Relaxed surfaces of Mg2Ga (P-62c)

Miller indices refer to the conventional cell with roughly a = 7.8 Å, c = 6.9 Å. A slab's termination, or an adsorbate's site, needn't be the most stable one. Unless it was free, the lattice is the bulk crystal's, which may come from another functional.

A (10-10) slab (12 Ga and 24 Mg atoms), relaxed in r2SCAN:
36
Lattice="6.8688 0 0 0 7.7182 0 0 0 26.2837" pbc="T T F"
Mg 5.152 1.49 7.197
Mg 1.717 1.879 7.31
Ga 3.827 3.881 7.621
Ga 6.476 3.881 7.621
Mg 3.48 6.616 7.684
Mg 6.823 6.616 7.684
Mg 1.717 4.72 9.489
Ga 1.717 7.637 9.626
Ga 5.152 7.651 9.734
Mg 0.012 2.084 9.825
Mg 3.423 2.084 9.825
Mg 5.152 4.736 10.035
Mg 0.043 6.649 11.598
Mg 3.391 6.649 11.598
Ga 0.304 3.834 12.028
Ga 3.13 3.834 12.028
Mg 5.152 1.616 12.301
Mg 1.717 1.327 12.521
Mg 5.152 5.186 13.763
Mg 1.717 5.475 13.983
Ga 3.738 7.694 14.256
Ga 6.565 7.694 14.256
Mg 3.477 2.79 14.685
Mg 6.826 2.79 14.685
Mg 1.717 0.877 16.248
Ga 1.717 3.792 16.55
Mg 3.446 5.943 16.459
Mg 6.857 5.943 16.459
Ga 5.152 3.778 16.658
Mg 5.152 0.861 16.795
Mg 0.046 2.757 18.599
Mg 3.389 2.757 18.599
Ga 0.393 0.022 18.662
Ga 3.041 0.022 18.662
Mg 5.152 5.738 18.974
Mg 1.717 5.349 19.086

A (10-10) slab with Cl added as an adsorbate (1 Cl, 12 Ga and 24 Mg atoms), relaxed in r2SCAN with the first 24 atoms held:
37
Lattice="6.8688 0 0 0 7.7182 0 0 0 26.2837" pbc="T T F"
Mg 5.152 1.49 5.947
Mg 1.717 1.879 6.06
Ga 3.827 3.881 6.371
Ga 6.476 3.881 6.371
Mg 3.48 6.616 6.434
Mg 6.823 6.616 6.434
Mg 1.717 4.72 8.239
Ga 1.717 7.637 8.376
Ga 5.152 7.651 8.484
Mg 0.012 2.084 8.575
Mg 3.423 2.084 8.575
Mg 5.152 4.736 8.785
Mg 0.043 6.649 10.348
Mg 3.391 6.649 10.348
Ga 0.304 3.834 10.778
Ga 3.13 3.834 10.778
Mg 5.152 1.616 11.051
Mg 1.717 1.327 11.271
Mg 5.152 5.186 12.513
Mg 1.717 5.475 12.733
Ga 3.738 7.694 13.006
Ga 6.565 7.694 13.006
Mg 3.477 2.79 13.435
Mg 6.826 2.79 13.435
Mg 1.727 0.851 14.957
Mg 3.456 5.915 15.198
Mg 6.843 5.932 15.166
Ga 1.68 3.8 15.31
Ga 5.183 3.782 15.384
Mg 5.161 0.845 15.474
Mg 0.045 2.651 17.237
Mg 3.393 2.713 17.155
Ga 0.387 7.701 17.288
Ga 3.046 0.016 17.429
Mg 5.173 5.76 17.701
Mg 1.711 5.357 17.786
Cl 6.721 4.236 19.153

A (10-10) slab with Cl added as an adsorbate (1 Cl, 12 Ga and 24 Mg atoms), relaxed in r2SCAN with the first 24 atoms held:
37
Lattice="6.8688 0 0 0 7.7182 0 0 0 26.2837" pbc="T T F"
Mg 5.152 1.49 5.947
Mg 1.717 1.879 6.06
Ga 3.827 3.881 6.371
Ga 6.476 3.881 6.371
Mg 3.48 6.616 6.434
Mg 6.823 6.616 6.434
Mg 1.717 4.72 8.239
Ga 1.717 7.637 8.376
Ga 5.152 7.651 8.484
Mg 0.012 2.084 8.575
Mg 3.423 2.084 8.575
Mg 5.152 4.736 8.785
Mg 0.043 6.649 10.348
Mg 3.391 6.649 10.348
Ga 0.304 3.834 10.778
Ga 3.13 3.834 10.778
Mg 5.152 1.616 11.051
Mg 1.717 1.327 11.271
Mg 5.152 5.186 12.513
Mg 1.717 5.475 12.733
Ga 3.738 7.694 13.006
Ga 6.565 7.694 13.006
Mg 3.477 2.79 13.435
Mg 6.826 2.79 13.435
Mg 1.717 0.844 14.97
Mg 3.456 5.901 15.165
Mg 6.847 5.901 15.165
Ga 1.717 3.764 15.301
Mg 5.152 0.837 15.501
Ga 5.152 3.75 15.493
Mg 0.089 2.661 17.289
Mg 3.345 2.661 17.289
Ga 0.38 7.703 17.357
Ga 3.055 7.703 17.357
Mg 5.152 5.866 17.625
Mg 1.717 5.397 17.691
Cl 1.717 3.467 19.158
